Relaxed surfaces of Ta5Mo4Co (P4/mmm)

Miller indices refer to the conventional cell with roughly a = 3.2 Å, c = 15.9 Å. A slab's termination, or an adsorbate's site, needn't be the most stable one. Unless it was free, the lattice is the bulk crystal's, which may come from another functional.

A (110) slab (4 Co, 16 Mo and 20 Ta atoms), relaxed in RPBE:
40
Lattice="4.5707 0 0 0 15.933 0 0 0 21.7561" pbc="T T F"
Mo 0 1.595 7.45
Mo 0 14.338 7.45
Ta 2.285 0 7.509
Ta 2.285 3.246 7.516
Mo 0 4.834 7.492
Mo 0 11.099 7.492
Ta 2.285 12.687 7.516
Ta 2.285 6.411 7.587
Ta 2.285 9.522 7.587
Co 0 7.967 7.75
Ta 0 0 9.717
Mo 2.285 1.617 9.72
Ta 0 3.235 9.71
Mo 2.285 4.875 9.735
Ta 0 6.451 9.724
Ta 0 9.482 9.724
Mo 2.285 11.058 9.735
Ta 0 12.698 9.71
Mo 2.285 14.316 9.72
Co 2.285 7.967 9.824
Co 0 7.967 11.933
Ta 2.285 0 12.039
Mo 0 1.617 12.037
Ta 2.285 3.235 12.046
Mo 0 4.875 12.021
Ta 2.285 6.451 12.032
Ta 2.285 9.482 12.032
Mo 0 11.058 12.021
Ta 2.285 12.698 12.046
Mo 0 14.316 12.037
Co 2.285 7.967 14.006
Ta 0 0 14.247
Ta 0 3.246 14.24
Ta 0 6.411 14.169
Ta 0 9.522 14.169
Ta 0 12.687 14.24
Mo 2.285 1.595 14.306
Mo 2.285 4.834 14.264
Mo 2.285 11.099 14.264
Mo 2.285 14.338 14.306

A (110) slab with O added as an adsorbate (8 Co, 32 Mo, 1 O and 40 Ta atoms), relaxed in RPBE with the first 40 atoms held:
81
Lattice="9.1415 0 0 0 15.933 0 0 0 21.7561" pbc="T T F"
Mo 0 1.595 6.2
Mo 4.571 1.595 6.2
Mo 0 4.834 6.242
Mo 4.571 4.834 6.242
Mo 0 11.099 6.242
Mo 4.571 11.099 6.242
Mo 0 14.338 6.2
Mo 4.571 14.338 6.2
Ta 2.285 0 6.259
Ta 6.856 0 6.259
Ta 2.285 3.246 6.266
Ta 6.856 3.246 6.266
Ta 2.285 6.411 6.337
Ta 6.856 6.411 6.337
Ta 2.285 9.522 6.337
Ta 6.856 9.522 6.337
Ta 2.285 12.687 6.266
Ta 6.856 12.687 6.266
Co 0 7.967 6.5
Co 4.571 7.967 6.5
Ta 0 0 8.467
Ta 4.571 0 8.467
Mo 2.285 1.617 8.47
Mo 6.856 1.617 8.47
Ta 0 3.235 8.46
Ta 4.571 3.235 8.46
Mo 2.285 4.875 8.485
Mo 6.856 4.875 8.485
Ta 0 6.451 8.474
Ta 4.571 6.451 8.474
Ta 0 9.482 8.474
Ta 4.571 9.482 8.474
Mo 2.285 11.058 8.485
Mo 6.856 11.058 8.485
Ta 0 12.698 8.46
Ta 4.571 12.698 8.46
Mo 2.285 14.316 8.47
Mo 6.856 14.316 8.47
Co 2.285 7.967 8.574
Co 6.856 7.967 8.574
Co 0.004 7.972 10.676
Co 4.573 7.969 10.683
Ta 2.288 0.003 10.783
Ta 6.855 0.001 10.785
Mo 0.004 1.611 10.772
Mo 4.568 1.618 10.783
Ta 2.287 3.237 10.803
Ta 6.849 3.234 10.8
Mo 0.002 4.884 10.792
Mo 4.569 4.874 10.766
Ta 2.294 6.452 10.779
Ta 6.854 6.45 10.786
Ta 2.285 9.482 10.78
Ta 6.861 9.483 10.777
Mo 0.001 11.062 10.77
Mo 4.572 11.059 10.77
Ta 2.287 12.701 10.793
Ta 6.857 12.701 10.793
Mo 0.002 14.315 10.786
Mo 4.572 14.315 10.783
Co 2.277 7.96 12.764
Co 6.89 7.967 12.755
Ta 4.575 6.409 12.945
Ta 0.006 9.545 12.927
Ta 4.576 9.536 12.92
Ta 0.009 0.026 12.978
Mo 6.847 1.607 13.042
Ta 4.565 3.264 13.001
Ta 9.127 3.251 13.043
Mo 6.777 4.838 13.018
Mo 2.382 4.855 13.021
Ta 0.008 6.465 12.96
Mo 2.288 11.106 13.012
Mo 6.858 11.104 13.01
Ta 0 12.691 12.992
Ta 4.574 12.69 12.989
Ta 4.568 15.915 12.996
Mo 2.286 1.612 13.058
Mo 2.29 14.341 13.054
Mo 6.854 14.34 13.055
O 8.779 4.95 14.186

A (110) slab with O added as an adsorbate (8 Co, 32 Mo, 1 O and 40 Ta atoms), relaxed in RPBE with the first 40 atoms held:
81
Lattice="9.1415 0 0 0 15.933 0 0 0 21.7561" pbc="T T F"
Mo 0 1.595 6.2
Mo 4.571 1.595 6.2
Mo 0 4.834 6.242
Mo 4.571 4.834 6.242
Mo 0 11.099 6.242
Mo 4.571 11.099 6.242
Mo 0 14.338 6.2
Mo 4.571 14.338 6.2
Ta 2.285 0 6.259
Ta 6.856 0 6.259
Ta 2.285 3.246 6.266
Ta 6.856 3.246 6.266
Ta 2.285 6.411 6.337
Ta 6.856 6.411 6.337
Ta 2.285 9.522 6.337
Ta 6.856 9.522 6.337
Ta 2.285 12.687 6.266
Ta 6.856 12.687 6.266
Co 0 7.967 6.5
Co 4.571 7.967 6.5
Ta 0 0 8.467
Ta 4.571 0 8.467
Mo 2.285 1.617 8.47
Mo 6.856 1.617 8.47
Ta 0 3.235 8.46
Ta 4.571 3.235 8.46
Mo 2.285 4.875 8.485
Mo 6.856 4.875 8.485
Ta 0 6.451 8.474
Ta 4.571 6.451 8.474
Ta 0 9.482 8.474
Ta 4.571 9.482 8.474
Mo 2.285 11.058 8.485
Mo 6.856 11.058 8.485
Ta 0 12.698 8.46
Ta 4.571 12.698 8.46
Mo 2.285 14.316 8.47
Mo 6.856 14.316 8.47
Co 2.285 7.967 8.574
Co 6.856 7.967 8.574
Co -0.001 7.973 10.692
Co 4.572 7.964 10.677
Ta 2.285 -0.001 10.797
Mo 0.001 1.618 10.801
Mo 4.571 1.618 10.783
Ta 2.284 3.237 10.803
Ta 6.858 3.239 10.803
Mo 0.002 4.889 10.759
Mo 4.569 4.876 10.771
Ta 2.286 6.452 10.775
Ta 6.857 6.451 10.777
Ta 2.287 9.48 10.778
Ta 6.856 9.479 10.778
Mo 0.001 11.052 10.774
Mo 4.572 11.054 10.769
Ta 2.288 12.699 10.79
Ta 6.855 12.699 10.792
Mo 0.003 14.304 10.769
Mo 4.57 14.317 10.785
Ta 6.856 15.931 10.796
Co 2.294 7.966 12.76
Co 6.856 7.969 12.76
Ta 0.009 6.409 12.905
Ta 4.566 6.44 12.916
Ta 4.576 9.528 12.925
Ta 9.139 9.52 12.922
Ta 4.568 0.019 13.011
Ta 4.57 3.242 13.001
Mo 2.291 4.84 13.017
Mo 6.845 4.846 13.004
Mo 2.291 11.094 13.009
Mo 6.855 11.099 13.01
Ta 0.009 12.698 12.974
Ta 4.567 12.666 12.989
Mo 6.845 14.33 13.04
Mo 2.37 1.605 13.06
Mo 6.796 1.607 13.065
Ta 9.135 3.262 13.059
Mo 2.295 14.333 13.057
Ta 9.133 15.922 13.053
O 8.828 1.625 14.217
